Relaxed structures from a DFT study of an O vacancy near the interface of amorphous Al2O3 on bixbyite In2O3(001)

They can include metastable forms and reference structures, such as a clean host or a free molecule. Learned potentials proposed many of the starting structures, and made any amorphous part.

A reaction's end (Al44H2In48O137, charge +2), relaxed in r2SCAN:
231
Lattice="10.1571 0 0 0 10.1571 0 0 0 26.5713" pbc="T T T"
O 6.503 4.046 0.115
O 1.978 4.547 0.265
O 3.885 9.488 0.342
In 2.691 7.782 0.926
In 0.09 4.986 1.043
In 0.224 9.843 1.042
In 7.887 2.71 1.089
In 7.599 7.769 1.12
In 5.302 0.586 1.225
In 2.712 2.803 1.21
In 5.347 5.447 1.234
O 9.323 1.252 2.079
O 1.204 6.449 2.129
O 6.308 9.108 2.132
O 4.208 4.051 2.22
O 4.01 6.814 2.339
O 1.727 9.18 2.413
O 3.672 1.348 2.541
O 8.754 4.148 2.463
O 6.791 6.354 2.516
O 9.076 8.671 2.458
O 6.514 1.754 2.611
O 1.389 3.64 2.672
In 7.83 0.133 3.288
In 2.658 5.26 3.281
In 9.981 2.686 3.639
In 0.489 7.777 3.619
In 4.922 2.681 3.729
In 5.517 7.772 3.652
In 2.667 0.17 3.97
In 7.799 5.235 4.024
O 1.344 1.714 4.813
O 6.447 3.683 4.808
O 9.121 6.82 4.785
O 4.018 8.74 4.81
O 6.798 9.21 4.847
O 8.739 1.279 4.851
O 3.657 4.146 4.889
O 1.74 6.366 4.875
O 9.21 4.04 5.246
O 6.327 6.451 5.235
O 1.262 9.122 5.218
O 4.098 1.345 5.289
In 0.136 0.513 6.176
In 2.676 2.731 6.181
In 7.783 2.701 6.19
In 5.226 4.886 6.182
In 0.164 5.596 6.181
In 2.661 7.792 6.198
In 7.78 7.795 6.16
In 5.247 9.984 6.188
O 4.088 6.414 7.148
O 6.348 1.363 7.183
O 1.268 4.072 7.199
O 9.189 9.139 7.172
O 1.694 1.308 7.543
O 6.796 4.13 7.54
O 8.742 6.375 7.543
O 9.103 1.742 7.638
O 1.354 6.838 7.649
O 6.438 8.751 7.609
O 4.014 3.677 7.674
O 3.693 9.179 7.695
In 7.764 0.178 8.394
In 2.679 5.26 8.416
In 4.946 7.673 8.609
In 0.482 2.739 8.72
In 5.573 2.718 8.722
In 9.957 7.804 8.717
In 2.594 0.211 9.049
In 7.79 5.23 9.05
O 6.436 6.823 9.846
O 6.763 1.296 9.942
O 3.965 1.695 9.873
O 9.116 3.671 9.867
O 3.661 6.506 9.943
O 1.354 8.801 9.874
O 8.733 9.212 9.938
O 1.727 4.168 9.981
O 1.22 1.401 10.339
O 6.362 4.063 10.296
O 9.235 6.431 10.306
H 3.942 9.274 10.61
In 5.143 0.698 11.306
In 2.645 2.713 11.333
In 7.782 2.722 11.274
In 0.134 4.875 11.301
In 5.26 5.606 11.28
In 7.82 7.718 11.27
In 2.6 7.821 11.307
In 0.091 10.037 11.302
H 5.419 8.44 11.894
O 6.139 9.091 11.945
O 4.127 4.054 12.153
O 1.223 6.454 12.344
O 9.155 1.392 12.387
O 6.421 1.756 12.648
O 8.722 4.139 12.628
O 6.761 6.423 12.643
O 9.027 8.808 12.646
O 1.336 3.672 12.743
O 4.047 6.957 12.657
O 1.637 9.217 12.65
O 3.609 1.328 12.827
In 2.713 5.281 13.386
In 7.677 0.158 13.488
In 0.374 7.764 13.824
In 4.905 2.723 13.912
In 9.983 2.752 13.933
In 7.853 5.302 14.167
In 5.384 7.6 14.181
In 2.525 0.083 14.297
O 3.798 4.247 14.793
O 6.944 8.883 14.79
O 8.897 6.987 14.857
O 4.112 9.036 15.04
O 1.034 1.436 15.076
O 6.702 3.53 15.09
O 8.659 1.097 15.212
O 5.811 1.183 15.185
O 2.196 6.327 15.232
O 9.315 4.17 15.333
O 6.086 6.05 15.313
O 1.082 8.945 15.419
Al 7.238 1.972 15.812
Al 7.995 8.085 15.945
Al 4.746 0.144 16.117
Al 10.133 0.179 16.109
O 3.328 1.197 16.208
Al 6.059 4.659 16.336
Al 3.064 4.907 16.294
O 1.584 3.88 16.381
Al 1.899 2.111 16.736
Al 0.03 4.757 16.74
Al 1.696 7.263 16.703
O 9.123 9.065 16.916
O 4.615 4.036 17.113
O 0.116 6.492 17.17
O 7.049 7.583 17.328
O 7.498 4.841 17.412
O 0.63 1.08 17.533
O 7.282 2.055 17.558
O 2.861 6.096 17.64
O 5.577 9.883 17.574
O 1.467 8.495 18.008
O 9.774 3.916 18.326
Al 7.602 6.312 18.396
Al 9.868 8.147 18.37
O 2.436 2.788 18.452
Al 8.017 3.425 18.467
Al 4.159 3.186 18.587
Al 5.853 8.279 18.585
Al 6.497 0.803 18.729
O 4.136 7.991 18.96
Al 0.76 0.715 19.286
O 4.991 1.785 19.363
Al 1.1 3.594 19.381
Al 3.363 6.216 19.413
O 6.21 6.583 19.379
O 8.909 6.956 19.435
Al 2.599 8.717 19.355
O 6.824 9.396 19.592
O 9.744 9.543 19.6
O 6.92 3.907 19.725
O 4.291 4.56 19.66
O 2.458 0.272 19.753
O 7.714 1.457 20.009
O 0.307 2.198 20.183
O 1.891 4.885 20.265
O 2.102 7.325 20.292
Al 5.953 5.321 20.601
Al 8.241 9.841 20.661
Al 3.944 1.011 20.78
Al 6.511 2.573 20.932
O 4.303 6.277 21.203
Al 8.583 6.791 21.256
Al 3.711 4.245 21.436
O 3.115 2.484 21.505
Al 9.303 2.28 21.602
Al 1.673 6.176 21.647
O 5.557 1.228 21.727
O 7.322 5.686 21.727
O 5.466 3.952 21.796
O 7.912 8.378 21.791
O 3.749 9.505 21.763
O 9.181 0.544 22.012
O 10.064 6.123 22.002
O 7.787 2.959 22.103
Al 4.008 7.731 22.195
O 0.181 3.405 22.523
O 2.526 4.687 22.709
Al 1.859 2.866 22.831
O 1.504 0.983 22.936
O 2.416 7.364 22.857
Al 6.954 4.245 23.088
Al 2.945 0.003 23.198
Al 6.961 8.302 23.34
Al 0.021 0.08 23.395
Al 9.968 4.97 23.41
Al 5.747 1.193 23.477
O 5.236 7.752 23.487
O 0.125 8.576 23.947
O 6.919 10.03 23.973
O 4.122 0.932 24.114
O 6.183 2.739 24.158
O 8.445 4.676 24.171
O 6.135 5.403 24.165
O 7.965 7.381 24.433
Al 1.769 7.718 24.533
O 1.698 3.153 24.611
O 0.871 5.887 24.564
O 2.504 9.366 24.655
O 9.511 1.064 24.774
Al 4.849 6.382 24.883
Al 2.351 4.884 25.144
O 4.133 4.609 25.324
Al 7.502 5.801 25.26
Al 7.943 0.363 25.365
O 3.152 6.832 25.443
Al 9.463 7.781 25.387
Al 0.489 2.259 25.564
Al 5.291 3.288 25.568
Al 3.244 0.487 25.741
O 6.036 6.758 26.287
O 0.889 8.088 26.326
O 8.624 9.158 26.302
O 4.24 2.023 26.427
O 1.609 1.181 26.529
O 6.961 1.183 26.511
O 9.613 3.238 26.548
O 8.804 6.351 26.541

A reaction's end (Al44H2In48O137, charge +2), relaxed in r2SCAN:
231
Lattice="10.1571 0 0 0 10.1571 0 0 0 26.5713" pbc="T T T"
O 6.497 4.037 0.12
O 1.977 4.542 0.261
O 3.882 9.483 0.34
In 2.692 7.774 0.919
In 0.088 4.983 1.032
In 0.223 9.836 1.035
In 7.885 2.704 1.084
In 7.594 7.763 1.115
In 5.302 0.578 1.219
In 2.71 2.797 1.205
In 5.343 5.44 1.231
O 9.322 1.244 2.077
O 1.205 6.44 2.124
O 6.303 9.099 2.134
O 4.206 4.044 2.223
O 4.007 6.808 2.343
O 1.726 9.171 2.411
O 3.672 1.339 2.54
O 8.754 4.141 2.461
O 6.788 6.345 2.518
O 9.074 8.663 2.455
O 6.515 1.744 2.607
O 1.392 3.631 2.672
In 7.829 0.124 3.28
In 2.657 5.251 3.277
In 9.979 2.679 3.63
In 0.488 7.766 3.608
In 4.923 2.667 3.722
In 5.517 7.759 3.656
In 2.67 0.156 3.966
In 7.799 5.225 4.02
O 8.732 1.271 4.848
O 1.344 1.7 4.801
O 6.451 3.662 4.804
O 9.122 6.81 4.779
O 4.021 8.726 4.826
O 6.802 9.199 4.844
O 3.662 4.129 4.893
O 1.735 6.351 4.872
O 9.209 4.029 5.245
O 6.329 6.436 5.244
O 1.262 9.11 5.214
O 4.103 1.33 5.29
In 0.128 0.501 6.158
In 2.675 2.719 6.167
In 7.786 2.693 6.196
In 5.237 4.848 6.18
In 0.159 5.586 6.18
In 2.65 7.775 6.194
In 7.793 7.788 6.154
In 5.258 9.975 6.189
O 4.066 6.362 7.113
O 6.356 1.346 7.2
O 1.27 4.062 7.19
O 9.203 9.128 7.176
O 1.685 1.306 7.515
O 6.793 4.117 7.546
O 8.742 6.366 7.539
O 9.11 1.735 7.631
O 6.453 8.741 7.6
O 4.009 3.622 7.708
O 1.35 6.827 7.654
O 3.707 9.144 7.72
In 7.784 0.173 8.404
In 2.672 5.229 8.414
In 4.977 7.592 8.534
In 0.48 2.736 8.715
In 5.584 2.686 8.748
In 9.957 7.785 8.734
In 2.567 0.21 8.999
In 7.78 5.245 9.06
O 9.121 3.688 9.846
O 6.424 6.826 9.834
O 4.016 1.498 9.944
O 3.646 6.495 9.912
O 1.438 8.773 9.891
O 8.779 9.22 9.935
O 6.82 1.317 9.964
O 1.736 4.135 9.985
O 1.23 1.379 10.313
O 6.353 4.064 10.289
O 9.214 6.452 10.321
H 4.294 8.963 10.408
H 4.841 8.765 10.923
In 2.662 2.661 11.347
In 7.823 2.755 11.283
In 0.121 4.859 11.298
In 5.244 5.599 11.285
In 2.503 7.652 11.335
In 7.755 7.797 11.284
In 0.13 10.02 11.332
In 5.298 0.775 11.454
O 4.12 4.022 12.146
O 6.212 9.188 12.131
O 9.184 1.384 12.371
O 1.16 6.389 12.39
O 8.741 4.152 12.636
O 6.769 6.411 12.601
O 3.985 6.872 12.642
O 9.092 8.78 12.65
O 1.703 9.171 12.633
O 6.497 1.921 12.723
O 1.338 3.627 12.732
O 3.65 1.317 12.843
In 2.696 5.235 13.408
In 7.69 0.139 13.46
In 9.98 2.739 13.949
In 0.374 7.734 13.87
In 4.915 2.752 13.955
In 5.466 7.717 13.967
In 7.839 5.311 14.166
In 2.549 0.061 14.302
O 3.774 4.234 14.816
O 6.968 8.931 14.837
O 8.878 6.983 14.876
O 4.152 9.039 14.992
O 1.056 1.422 15.069
O 6.696 3.574 15.117
O 8.674 1.13 15.197
O 5.816 1.211 15.194
O 6.058 6.116 15.242
O 2.138 6.315 15.233
O 9.318 4.176 15.331
O 1.093 8.942 15.428
Al 7.248 2.002 15.805
Al 7.983 8.087 15.962
Al 4.773 0.13 16.098
Al 10.134 0.186 16.107
O 3.343 1.18 16.216
Al 6.045 4.749 16.314
Al 3.051 4.918 16.308
O 1.58 3.876 16.391
Al 1.917 2.104 16.734
Al 0.03 4.769 16.736
Al 1.686 7.274 16.707
O 9.126 9.071 16.919
O 4.623 4.089 17.116
O 0.108 6.504 17.183
O 7.045 7.586 17.347
O 7.489 4.874 17.405
O 0.637 1.086 17.53
O 7.298 2.061 17.557
O 2.849 6.112 17.644
O 5.58 9.887 17.577
O 1.465 8.506 18.014
O 9.77 3.93 18.324
O 2.452 2.796 18.45
Al 8.009 3.452 18.446
Al 7.601 6.324 18.415
Al 9.866 8.151 18.373
Al 4.176 3.204 18.576
Al 5.851 8.288 18.589
Al 6.507 0.81 18.723
O 4.135 7.994 18.968
Al 0.761 0.717 19.281
O 5.005 1.804 19.364
Al 1.104 3.597 19.37
Al 3.365 6.226 19.414
O 6.21 6.596 19.399
O 8.911 6.963 19.448
Al 2.598 8.723 19.358
O 6.823 9.403 19.596
O 9.743 9.548 19.603
O 6.924 3.916 19.721
O 4.293 4.571 19.661
O 2.461 0.278 19.754
O 7.718 1.457 20.019
O 0.311 2.202 20.176
O 1.893 4.882 20.271
O 2.1 7.328 20.294
Al 5.95 5.324 20.605
Al 8.239 9.844 20.661
Al 3.943 1.018 20.773
Al 6.506 2.574 20.923
O 4.296 6.277 21.211
Al 8.58 6.793 21.262
Al 3.704 4.249 21.433
O 3.113 2.487 21.506
Al 9.292 2.28 21.585
Al 1.669 6.177 21.645
O 5.552 1.23 21.726
O 7.319 5.687 21.736
O 5.461 3.953 21.794
O 7.909 8.381 21.796
O 3.748 9.505 21.763
O 9.18 0.546 22.012
O 10.062 6.123 22.006
O 7.78 2.96 22.101
Al 4.004 7.732 22.196
O 0.173 3.4 22.519
O 2.521 4.686 22.717
Al 1.852 2.863 22.824
O 1.503 0.981 22.936
O 2.412 7.363 22.859
Al 6.951 4.243 23.085
Al 2.944 0.004 23.195
Al 6.956 8.3 23.338
Al 0.018 0.08 23.392
Al 9.965 4.965 23.406
Al 5.745 1.193 23.473
O 5.231 7.748 23.49
O 0.122 8.576 23.948
O 6.914 10.028 23.972
O 4.121 0.93 24.116
O 6.182 2.736 24.16
O 8.443 4.673 24.172
O 6.132 5.398 24.169
O 7.96 7.379 24.433
Al 1.766 7.717 24.53
O 1.692 3.148 24.609
O 0.864 5.885 24.567
O 2.502 9.364 24.653
O 9.509 1.058 24.776
Al 4.846 6.381 24.881
Al 2.347 4.877 25.134
O 4.13 4.607 25.328
Al 7.502 5.799 25.255
Al 7.94 0.357 25.362
O 3.15 6.832 25.444
Al 9.46 7.777 25.383
Al 0.486 2.253 25.56
Al 5.287 3.285 25.565
Al 3.243 0.483 25.737
O 6.034 6.755 26.289
O 0.886 8.086 26.327
O 8.62 9.152 26.301
O 4.239 2.019 26.428
O 1.608 1.177 26.529
O 6.961 1.174 26.512
O 9.612 3.231 26.548
O 8.801 6.346 26.54

A reaction's end (Al44H2In48O137, charge +2), relaxed in r2SCAN:
231
Lattice="10.1571 0 0 0 10.1571 0 0 0 26.5713" pbc="T T T"
O 6.502 4.024 0.124
O 1.975 4.533 0.249
O 3.878 9.472 0.346
In 2.691 7.761 0.909
In 0.082 4.975 1.006
In 0.23 9.825 1.019
In 7.888 2.697 1.086
In 7.582 7.755 1.097
In 5.299 0.571 1.224
In 2.705 2.78 1.184
In 5.333 5.428 1.212
O 9.339 1.236 2.077
O 1.204 6.425 2.104
O 6.299 9.089 2.129
O 4.203 4.031 2.21
O 4.002 6.798 2.35
O 9.072 8.651 2.431
O 1.724 9.159 2.421
O 3.671 1.333 2.545
O 8.765 4.13 2.461
O 6.787 6.326 2.503
O 6.515 1.736 2.618
O 1.395 3.592 2.664
In 2.649 5.214 3.244
In 7.856 0.125 3.254
In 9.983 2.667 3.645
In 0.466 7.749 3.579
In 5.529 7.731 3.638
In 4.92 2.68 3.721
In 2.657 0.166 3.97
In 7.797 5.21 4.012
O 1.351 1.699 4.844
O 6.447 3.663 4.814
O 1.692 6.287 4.821
O 9.121 6.798 4.775
O 6.861 9.16 4.792
O 8.739 1.259 4.859
O 3.66 4.137 4.9
O 4.049 8.725 4.869
O 9.207 4.02 5.244
O 6.335 6.431 5.237
O 1.283 9.091 5.218
O 4.107 1.331 5.283
In 5.386 10.017 6.044
In 2.634 7.665 6.065
In 0.145 0.5 6.199
In 2.688 2.723 6.213
In 7.787 2.701 6.212
In 5.236 4.872 6.195
In 0.142 5.568 6.194
In 7.813 7.767 6.168
O 4.079 6.477 7.118
O 6.342 1.355 7.199
O 1.276 4.078 7.211
O 9.2 9.131 7.184
O 1.703 1.296 7.58
O 9.115 1.747 7.642
O 6.799 4.132 7.556
O 8.766 6.361 7.551
O 1.377 6.873 7.62
O 6.448 8.742 7.553
O 4.022 3.704 7.695
O 3.999 9.491 8.024
In 7.786 0.187 8.425
In 2.67 5.279 8.449
H 4.7 10.075 8.363
In 5.026 7.604 8.612
In 5.566 2.731 8.792
In 0.467 2.769 8.753
In 9.964 7.801 8.761
In 7.803 5.24 9.091
In 2.486 0.296 9.216
O 6.472 6.828 9.85
O 6.746 1.282 9.947
O 9.104 3.685 9.886
O 3.683 6.531 9.912
O 1.371 8.799 9.895
O 8.751 9.231 9.948
O 3.979 1.669 9.951
O 1.721 4.176 9.992
O 6.355 4.086 10.301
O 9.217 6.463 10.325
O 1.155 1.453 10.412
H 3.942 9.274 10.726
In 7.765 2.735 11.307
In 0.124 4.907 11.338
In 5.263 5.627 11.319
In 7.756 7.811 11.322
In 5.162 0.59 11.427
In 2.659 2.732 11.395
In 2.661 7.852 11.36
In 0.076 10.033 11.381
O 4.122 4.074 12.162
O 6.26 9.157 12.203
O 1.235 6.476 12.336
O 9.129 1.399 12.403
O 8.728 4.149 12.646
O 6.8 6.396 12.615
O 6.389 1.858 12.652
O 4.029 6.895 12.673
O 9.079 8.788 12.684
O 1.658 9.236 12.674
O 1.325 3.691 12.765
O 3.597 1.351 12.864
In 2.711 5.303 13.408
In 7.636 0.157 13.479
In 4.907 2.764 13.924
In 0.398 7.75 13.858
In 9.968 2.753 13.959
In 5.495 7.747 13.975
In 7.855 5.324 14.185
In 2.54 0.095 14.327
O 3.782 4.264 14.814
O 8.901 7 14.884
O 6.967 8.954 14.89
O 4.149 9.061 14.993
O 1.045 1.446 15.094
O 6.698 3.581 15.105
O 8.668 1.143 15.213
O 5.813 1.23 15.192
O 2.124 6.333 15.24
O 6.075 6.136 15.255
O 9.323 4.19 15.353
O 1.097 8.946 15.456
Al 7.243 2.015 15.812
Al 7.999 8.093 15.976
Al 4.775 0.146 16.1
Al 10.126 0.199 16.121
O 3.342 1.193 16.241
Al 6.039 4.753 16.301
Al 3.053 4.938 16.305
O 1.588 3.895 16.417
Al 1.912 2.118 16.748
Al 1.683 7.313 16.701
Al 0.041 4.787 16.752
O 9.129 9.082 16.941
O 4.622 4.095 17.119
O 0.116 6.522 17.207
O 7.48 4.878 17.406
O 7.055 7.597 17.361
O 0.631 1.098 17.546
O 7.294 2.074 17.565
O 2.868 6.141 17.641
O 5.581 9.902 17.582
O 1.464 8.524 18.031
O 9.771 3.946 18.342
Al 8.009 3.466 18.445
Al 7.59 6.323 18.421
Al 9.866 8.147 18.382
O 2.45 2.798 18.47
Al 4.173 3.213 18.574
Al 5.858 8.305 18.585
Al 6.51 0.82 18.725
O 4.144 8.022 18.982
Al 0.756 0.714 19.288
O 5.008 1.819 19.376
Al 1.1 3.592 19.388
Al 3.423 6.263 19.398
O 6.192 6.595 19.398
Al 2.594 8.729 19.369
O 8.9 6.959 19.458
O 6.821 9.412 19.603
O 9.744 9.542 19.622
O 6.925 3.923 19.728
O 4.286 4.583 19.659
O 2.458 0.282 19.771
O 7.719 1.46 20.028
O 0.305 2.196 20.188
O 1.892 4.839 20.337
O 2.11 7.309 20.282
Al 5.943 5.32 20.608
Al 8.235 9.844 20.665
Al 3.94 1.023 20.773
Al 6.495 2.575 20.919
O 4.3 6.282 21.215
Al 8.572 6.791 21.264
Al 3.678 4.253 21.429
O 3.108 2.482 21.519
Al 9.28 2.278 21.585
Al 1.663 6.176 21.638
O 5.547 1.226 21.728
O 7.309 5.689 21.744
O 5.447 3.951 21.793
O 7.903 8.379 21.801
O 3.747 9.499 21.767
O 9.167 0.545 22.023
O 10.057 6.123 22.008
O 7.77 2.961 22.102
Al 4.002 7.731 22.198
O 0.169 3.392 22.532
Al 1.85 2.854 22.831
O 2.538 4.678 22.771
O 1.496 0.972 22.943
O 2.405 7.358 22.853
Al 6.94 4.241 23.078
Al 2.94 10.156 23.194
Al 6.95 8.296 23.337
Al 0.012 0.072 23.39
Al 9.957 4.962 23.402
Al 5.74 1.187 23.471
O 5.226 7.743 23.498
O 0.121 8.568 23.947
O 6.905 10.021 23.978
O 4.118 0.921 24.118
O 6.179 2.727 24.163
O 8.436 4.668 24.169
O 6.122 5.388 24.173
O 7.954 7.373 24.432
Al 1.762 7.707 24.522
O 1.697 3.125 24.618
O 0.853 5.88 24.572
O 2.503 9.352 24.652
O 9.505 1.044 24.781
Al 4.842 6.38 24.878
Al 2.35 4.86 25.11
Al 7.499 5.792 25.246
Al 7.934 0.348 25.362
O 4.136 4.604 25.363
O 3.146 6.825 25.437
Al 9.459 7.766 25.376
Al 0.482 2.237 25.555
Al 5.29 3.276 25.568
Al 3.246 0.467 25.732
O 6.029 6.754 26.288
O 0.882 8.081 26.328
O 8.617 9.141 26.296
O 4.243 2.003 26.43
O 1.607 1.162 26.528
O 6.966 1.161 26.526
O 9.608 3.216 26.542
O 8.796 6.336 26.534

A reaction's end (Al44H2In48O137, charge +2), relaxed in r2SCAN:
231
Lattice="10.1571 0 0 0 10.1571 0 0 0 26.5713" pbc="T T T"
O 6.495 4.036 0.122
O 1.975 4.542 0.263
O 3.881 9.483 0.342
In 2.691 7.774 0.921
In 0.087 4.983 1.034
In 0.222 9.836 1.037
In 7.884 2.704 1.086
In 7.592 7.763 1.117
In 5.301 0.578 1.221
In 2.708 2.797 1.206
In 5.341 5.44 1.233
O 9.321 1.243 2.079
O 1.203 6.439 2.126
O 6.301 9.099 2.135
O 4.205 4.044 2.224
O 4.006 6.808 2.344
O 1.725 9.171 2.413
O 3.671 1.339 2.542
O 8.753 4.141 2.462
O 6.787 6.345 2.519
O 9.072 8.663 2.456
O 6.513 1.744 2.609
O 1.391 3.631 2.674
In 7.827 0.124 3.282
In 2.655 5.251 3.279
In 9.978 2.679 3.632
In 0.486 7.766 3.61
In 4.922 2.667 3.723
In 5.516 7.759 3.657
In 2.669 0.155 3.967
In 7.798 5.225 4.021
O 8.731 1.271 4.85
O 1.342 1.7 4.803
O 6.45 3.662 4.805
O 9.121 6.81 4.78
O 4.02 8.726 4.827
O 6.801 9.199 4.846
O 3.66 4.129 4.894
O 1.734 6.351 4.873
O 9.208 4.029 5.246
O 6.328 6.436 5.245
O 1.261 9.109 5.216
O 4.101 1.33 5.292
In 0.127 0.501 6.16
In 2.674 2.719 6.168
In 7.784 2.693 6.197
In 5.236 4.849 6.181
In 0.158 5.587 6.181
In 2.648 7.775 6.195
In 7.791 7.788 6.155
In 5.257 9.975 6.191
O 4.064 6.362 7.114
O 6.354 1.346 7.202
O 1.268 4.061 7.192
O 9.202 9.128 7.178
O 1.684 1.306 7.517
O 6.791 4.117 7.547
O 8.741 6.367 7.541
O 9.108 1.735 7.633
O 6.452 8.741 7.602
O 4.008 3.622 7.709
O 1.348 6.827 7.655
O 3.706 9.144 7.721
In 7.783 0.173 8.406
In 2.671 5.229 8.415
In 4.975 7.592 8.535
In 0.479 2.736 8.717
In 5.583 2.686 8.749
In 9.956 7.786 8.735
In 2.567 0.21 9.001
In 7.779 5.245 9.061
O 9.12 3.688 9.848
O 6.423 6.826 9.836
O 4.015 1.499 9.946
O 3.644 6.494 9.913
O 1.437 8.773 9.892
O 8.777 9.22 9.937
O 6.818 1.317 9.966
O 1.735 4.135 9.987
O 1.229 1.379 10.315
O 6.352 4.064 10.29
O 9.213 6.452 10.322
H 4.289 8.964 10.416
H 4.839 8.768 10.929
In 2.66 2.661 11.348
In 7.822 2.755 11.284
In 0.12 4.859 11.299
In 5.242 5.599 11.286
In 2.501 7.652 11.336
In 7.754 7.797 11.286
In 0.129 10.02 11.334
In 5.297 0.776 11.456
O 4.119 4.022 12.148
O 6.21 9.188 12.131
O 9.183 1.384 12.373
O 1.158 6.389 12.391
O 8.74 4.152 12.638
O 6.768 6.411 12.603
O 3.984 6.871 12.644
O 1.702 9.17 12.635
O 6.496 1.921 12.725
O 1.336 3.627 12.734
O 9.09 8.78 12.652
O 3.648 1.317 12.845
In 2.695 5.235 13.409
In 7.689 0.139 13.462
In 0.372 7.734 13.871
In 9.979 2.738 13.95
In 4.913 2.752 13.957
In 5.465 7.717 13.968
In 7.838 5.31 14.168
In 2.548 0.061 14.303
O 3.773 4.234 14.818
O 6.967 8.931 14.838
O 8.877 6.983 14.877
O 4.151 9.039 14.993
O 1.055 1.422 15.07
O 6.695 3.574 15.118
O 8.673 1.13 15.199
O 5.816 1.211 15.196
O 6.057 6.116 15.244
O 2.137 6.315 15.235
O 9.316 4.176 15.332
O 1.092 8.941 15.43
Al 7.247 2.002 15.807
Al 7.982 8.087 15.964
Al 4.772 0.13 16.1
Al 10.133 0.186 16.108
O 3.342 1.18 16.216
Al 6.044 4.749 16.315
Al 3.05 4.918 16.31
O 1.579 3.876 16.392
Al 1.916 2.104 16.735
Al 0.029 4.769 16.738
Al 1.685 7.274 16.709
O 9.125 9.071 16.92
O 4.622 4.088 17.118
O 0.107 6.504 17.184
O 7.044 7.586 17.348
O 7.487 4.874 17.407
O 0.636 1.086 17.531
O 7.297 2.061 17.559
O 2.847 6.111 17.645
O 5.578 9.887 17.578
O 1.464 8.506 18.016
O 9.769 3.93 18.326
Al 8.008 3.452 18.447
Al 7.6 6.323 18.417
Al 9.865 8.151 18.375
O 2.451 2.796 18.451
Al 4.175 3.204 18.578
Al 5.849 8.288 18.591
Al 6.506 0.81 18.724
O 4.134 7.994 18.97
Al 0.759 0.717 19.283
O 5.004 1.804 19.366
Al 1.103 3.597 19.372
Al 3.363 6.225 19.416
O 6.209 6.596 19.401
O 8.91 6.963 19.45
Al 2.597 8.722 19.36
O 6.821 9.403 19.598
O 9.742 9.548 19.605
O 6.923 3.916 19.723
O 4.292 4.571 19.662
O 2.46 0.278 19.755
O 7.717 1.457 20.021
O 0.31 2.202 20.177
O 1.893 4.882 20.272
O 2.097 7.328 20.296
Al 5.948 5.323 20.607
Al 8.237 9.843 20.663
Al 3.942 1.018 20.775
Al 6.504 2.574 20.924
O 4.294 6.277 21.213
Al 8.578 6.792 21.264
Al 3.702 4.249 21.435
O 3.111 2.486 21.508
Al 9.29 2.28 21.586
Al 1.668 6.177 21.648
O 5.55 1.23 21.727
O 7.317 5.687 21.738
O 5.459 3.952 21.796
O 7.908 8.38 21.797
O 3.746 9.504 21.765
O 9.179 0.546 22.014
O 10.061 6.123 22.007
O 7.778 2.96 22.102
Al 4.003 7.732 22.198
O 0.172 3.4 22.52
O 2.519 4.686 22.719
Al 1.851 2.862 22.826
O 1.501 0.981 22.938
O 2.411 7.363 22.861
Al 6.949 4.243 23.086
Al 2.943 0.003 23.197
Al 6.955 8.3 23.34
Al 0.017 0.08 23.393
Al 9.963 4.964 23.408
Al 5.743 1.192 23.474
O 5.23 7.748 23.492
O 0.121 8.575 23.949
O 6.913 10.027 23.974
O 4.12 0.929 24.117
O 6.18 2.736 24.161
O 8.441 4.673 24.174
O 6.13 5.397 24.171
O 7.959 7.379 24.435
Al 1.765 7.717 24.532
O 1.691 3.148 24.61
O 0.863 5.885 24.569
O 2.5 9.364 24.655
O 9.508 1.058 24.778
Al 4.844 6.381 24.883
Al 2.345 4.876 25.136
O 4.128 4.607 25.329
Al 7.5 5.799 25.256
Al 7.939 0.357 25.363
O 3.148 6.832 25.446
Al 9.459 7.777 25.385
Al 0.484 2.253 25.562
Al 5.285 3.285 25.566
Al 3.241 0.483 25.739
O 6.032 6.754 26.291
O 0.884 8.085 26.329
O 8.619 9.152 26.303
O 4.237 2.019 26.429
O 1.606 1.177 26.531
O 6.96 1.174 26.514
O 9.611 3.231 26.55
O 8.8 6.346 26.541
